Relaxed structures from a DFT study of atomic F adsorbed on Si-terminated tetragonal MoSi2(112) precovered with 7.3 Si per nm²

They can include metastable forms and reference structures, such as a clean host or a free molecule. Learned potentials proposed many of the starting structures, and made any amorphous part.

A slab (FMo24Si69), relaxed in rev-vdW-DF2 with the first 48 atoms held:
94
Lattice="12.8556 0 0 -3.222 9.6417 0 0 0 25" pbc="T T F"
Si 3.178 3.18 6
Si 9.606 3.18 6
Si -0.039 6.394 6
Si 6.389 6.394 6
Si 3.172 9.608 6
Si 9.6 9.608 6
Si 5.609 2.397 6.673
Si 12.036 2.397 6.673
Si 2.392 5.611 6.673
Si 8.82 5.611 6.673
Si -0.825 8.825 6.673
Si 5.603 8.825 6.673
Mo 1.581 1.583 7.321
Mo 8.009 1.583 7.321
Mo 4.793 4.797 7.321
Mo 11.22 4.797 7.321
Mo 1.576 8.011 7.321
Mo 8.004 8.011 7.321
Si 3.982 0.769 7.968
Si 10.41 0.769 7.968
Si 0.765 3.983 7.968
Si 7.193 3.983 7.968
Si 3.977 7.197 7.968
Si 10.404 7.197 7.968
Si 3.196 3.199 8.641
Si 9.624 3.199 8.641
Si -0.02 6.413 8.641
Si 6.407 6.413 8.641
Si 3.191 9.627 8.641
Si 9.619 9.627 8.641
Mo 5.597 2.385 9.289
Mo 12.024 2.385 9.289
Mo 2.38 5.599 9.289
Mo 8.808 5.599 9.289
Mo -0.836 8.813 9.289
Mo 5.591 8.813 9.289
Si 1.57 1.571 9.937
Si 7.997 1.571 9.937
Si 4.781 4.785 9.937
Si 11.209 4.785 9.937
Si 1.564 7.999 9.937
Si 7.992 7.999 9.937
Si 4 0.787 10.609
Si 10.428 0.787 10.609
Si 0.784 4.001 10.609
Si 7.212 4.001 10.609
Si 3.995 7.215 10.609
Si 10.423 7.215 10.609
Mo 3.184 3.182 11.261
Mo 9.601 3.178 11.289
Mo -0.026 6.394 11.316
Mo 6.393 6.404 11.289
Mo 3.172 9.624 11.282
Mo 9.605 9.617 11.281
Si 2.378 5.578 11.891
Si -0.833 8.83 11.878
Si 5.613 2.384 11.954
Si 12.015 2.375 11.984
Si 8.813 5.599 11.958
Si 5.576 8.83 11.978
Si 1.601 1.569 12.499
Si 4.77 4.816 12.541
Si 11.212 4.806 12.505
Si 8.029 8.023 12.531
Si 8.012 1.542 12.62
Si 1.58 8.023 12.619
Mo 3.996 0.791 13.19
Mo 3.949 7.226 13.185
Mo -2.39 7.259 13.174
Mo 10.505 0.811 13.281
Mo 0.804 3.964 13.269
Mo 7.229 4.07 13.309
Si 3.222 3.225 13.774
Si 9.614 3.216 13.813
Si 6.383 6.485 13.783
Si -3.172 9.59 13.847
Si 3.153 9.605 13.842
Si -0.08 6.332 13.901
Si 2.216 5.855 14.45
Si -0.564 8.618 14.427
Si 8.769 5.843 14.646
Si 1.37 1.789 14.953
Si 7.318 2.03 15.008
Si 11.955 2.216 14.975
Si 5.097 4.311 14.97
Si -1.431 4.465 15.006
Si 7.781 8.108 15.047
Si 5.19 8.11 15.214
Si 4.983 1.915 15.294
Si 9.177 0.695 15.473
Si 3.955 6.195 15.972
Si 10.577 6.504 15.973
Si 3.115 0.597 16.077
F 9.841 0.947 16.944

A slab (FMo24Si69), relaxed in rev-vdW-DF2 with the first 48 atoms held:
94
Lattice="12.8556 0 0 -3.222 9.6417 0 0 0 25" pbc="T T F"
Si 3.178 3.18 6
Si 9.606 3.18 6
Si -0.039 6.394 6
Si 6.389 6.394 6
Si 3.172 9.608 6
Si 9.6 9.608 6
Si 5.609 2.397 6.673
Si 12.036 2.397 6.673
Si 2.392 5.611 6.673
Si 8.82 5.611 6.673
Si -0.825 8.825 6.673
Si 5.603 8.825 6.673
Mo 1.581 1.583 7.321
Mo 8.009 1.583 7.321
Mo 4.793 4.797 7.321
Mo 11.22 4.797 7.321
Mo 1.576 8.011 7.321
Mo 8.004 8.011 7.321
Si 3.982 0.769 7.968
Si 10.41 0.769 7.968
Si 0.765 3.983 7.968
Si 7.193 3.983 7.968
Si 3.977 7.197 7.968
Si 10.404 7.197 7.968
Si 3.196 3.199 8.641
Si 9.624 3.199 8.641
Si -0.02 6.413 8.641
Si 6.407 6.413 8.641
Si 3.191 9.627 8.641
Si 9.619 9.627 8.641
Mo 5.597 2.385 9.289
Mo 12.024 2.385 9.289
Mo 2.38 5.599 9.289
Mo 8.808 5.599 9.289
Mo -0.836 8.813 9.289
Mo 5.591 8.813 9.289
Si 1.57 1.571 9.937
Si 7.997 1.571 9.937
Si 4.781 4.785 9.937
Si 11.209 4.785 9.937
Si 1.564 7.999 9.937
Si 7.992 7.999 9.937
Si 4 0.787 10.609
Si 10.428 0.787 10.609
Si 0.784 4.001 10.609
Si 7.212 4.001 10.609
Si 3.995 7.215 10.609
Si 10.423 7.215 10.609
Mo 3.179 3.192 11.275
Mo 9.607 3.178 11.27
Mo -0.036 6.4 11.328
Mo 6.396 6.401 11.29
Mo 3.184 9.618 11.274
Mo 9.603 9.614 11.289
Si 2.369 5.609 11.932
Si 8.809 5.566 11.922
Si 5.585 8.829 11.895
Si 5.602 2.398 11.962
Si 12.031 2.369 11.957
Si -0.827 8.807 12.02
Si 8.016 1.559 12.515
Si 4.776 4.818 12.502
Si 11.221 4.806 12.542
Si 8.017 8.015 12.461
Si 1.619 1.556 12.581
Si 1.579 8.055 12.677
Mo 10.426 0.745 13.214
Mo 4.074 0.881 13.223
Mo 10.333 7.2 13.226
Mo 4.024 7.255 13.195
Mo 0.809 3.998 13.281
Mo 7.222 4.015 13.288
Si 3.19 3.243 13.793
Si 9.658 3.166 13.78
Si 6.374 6.395 13.813
Si -3.205 9.626 13.829
Si 3.145 9.603 13.846
Si 0.041 6.46 13.887
Si 5.614 8.688 14.538
Si 8.71 5.683 14.59
Si 2.318 5.755 14.55
Si -1.243 4.165 14.928
Si 7.712 1.867 14.952
Si 5.437 2.295 14.972
Si 4.94 4.586 15.014
Si 8.048 8.014 15.021
Si 1.033 1.872 15.051
Si -1.196 7.974 15.226
Si 11.497 1.826 15.312
Si 2.939 0.499 15.447
Si 10.555 6.038 15.957
Si 3.944 6.557 16.009
Si 9.483 0.679 16.078
F 3.605 0.687 16.927

A slab (FMo24Si69), relaxed in rev-vdW-DF2 with the first 48 atoms held:
94
Lattice="12.8556 0 0 -3.222 9.6417 0 0 0 25" pbc="T T F"
Si 3.178 3.18 6
Si 9.606 3.18 6
Si -0.039 6.394 6
Si 6.389 6.394 6
Si 3.172 9.608 6
Si 9.6 9.608 6
Si 5.609 2.397 6.673
Si 12.036 2.397 6.673
Si 2.392 5.611 6.673
Si 8.82 5.611 6.673
Si -0.825 8.825 6.673
Si 5.603 8.825 6.673
Mo 1.581 1.583 7.321
Mo 8.009 1.583 7.321
Mo 4.793 4.797 7.321
Mo 11.22 4.797 7.321
Mo 1.576 8.011 7.321
Mo 8.004 8.011 7.321
Si 3.982 0.769 7.968
Si 10.41 0.769 7.968
Si 0.765 3.983 7.968
Si 7.193 3.983 7.968
Si 3.977 7.197 7.968
Si 10.404 7.197 7.968
Si 3.196 3.199 8.641
Si 9.624 3.199 8.641
Si -0.02 6.413 8.641
Si 6.407 6.413 8.641
Si 3.191 9.627 8.641
Si 9.619 9.627 8.641
Mo 5.597 2.385 9.289
Mo 12.024 2.385 9.289
Mo 2.38 5.599 9.289
Mo 8.808 5.599 9.289
Mo -0.836 8.813 9.289
Mo 5.591 8.813 9.289
Si 1.57 1.571 9.937
Si 7.997 1.571 9.937
Si 4.781 4.785 9.937
Si 11.209 4.785 9.937
Si 1.564 7.999 9.937
Si 7.992 7.999 9.937
Si 4 0.787 10.609
Si 10.428 0.787 10.609
Si 0.784 4.001 10.609
Si 7.212 4.001 10.609
Si 3.995 7.215 10.609
Si 10.423 7.215 10.609
Mo 3.18 3.183 11.262
Mo 9.605 3.194 11.274
Mo -0.029 6.394 11.328
Mo 6.398 6.402 11.29
Mo 3.175 9.62 11.272
Mo 9.608 9.608 11.273
Si 5.604 2.376 11.947
Si 2.385 5.603 11.93
Si -0.851 8.816 11.901
Si 5.592 8.844 11.925
Si 12.024 2.377 11.952
Si 8.807 5.581 11.977
Si 1.585 1.54 12.536
Si 4.775 4.805 12.526
Si 8.019 8.035 12.506
Si 7.996 1.556 12.556
Si 11.216 4.802 12.582
Si 1.604 8.017 12.647
Mo 3.994 0.802 13.194
Mo 10.423 0.805 13.174
Mo 4.024 7.263 13.209
Mo 0.868 3.971 13.264
Mo 7.224 4.023 13.273
Mo 10.413 7.242 13.262
Si 3.239 3.194 13.762
Si 9.628 3.164 13.807
Si 6.354 6.369 13.802
Si 3.141 9.606 13.847
Si 0.029 6.343 13.886
Si 9.585 9.614 13.86
Si -0.49 8.605 14.434
Si 2.436 5.636 14.564
Si 5.751 8.65 14.599
Si 8.606 5.617 14.787
Si 7.334 2.012 14.945
Si -1.136 3.902 14.932
Si 1.174 1.818 14.975
Si 5.025 4.356 15.011
Si 8.041 7.894 15.124
Si 4.977 1.955 15.329
Si 11.564 1.625 15.487
Si 10.762 5.938 15.509
Si 9.306 0.947 15.779
Si 3.047 0.674 15.983
Si 4.098 6.41 15.977
F -1.805 6.705 16.909
